Relaxed structures: Fm-3m GeTe(110) on F-43m ZnTe(110)

1 cell of GeTe(110) on 1 of ZnTe(110), with [1-10] along [1-10]; the film is strained by +2.4% and +2.4% in the plane and −1.2% along its normal. The learned potential PET-MAD placed the film on the substrate, for up to three pairs of terminations. DFT then relaxed up to 6 Å on each side of the interface, with the rest of the substrate held and the rest of the film rigid, and the same atoms of each slab alone.

The strained slab of Fm-3m GeTe(110) alone (11 Ge and 11 Te atoms), relaxed in r2SCAN+rVV10:
22
Lattice="4.303 0 0 0 6.0853 0 0 0 34.56" pbc="T T F"
Te 4.155 0.959 6.877
Ge 4.155 4.37 7.081
Ge 2.003 1.17 8.732
Te 2.003 4.04 8.894
Te 4.154 0.977 11.076
Ge 4.154 4.358 11.176
Ge 2.002 1.046 13.125
Te 2.002 4.089 13.125
Te 4.154 1.046 15.201
Ge 4.154 4.089 15.201
Ge 2.002 1.046 17.278
Te 2.002 4.089 17.278
Te 4.154 1.046 19.355
Ge 4.154 4.089 19.355
Ge 2.002 1.046 21.431
Te 2.002 4.089 21.431
Te 4.153 0.968 23.442
Ge 4.158 4.339 23.372
Te 2.008 4.007 25.73
Ge 2.005 1.15 25.92
Ge 4.158 4.3 27.525
Te 4.153 0.939 27.768
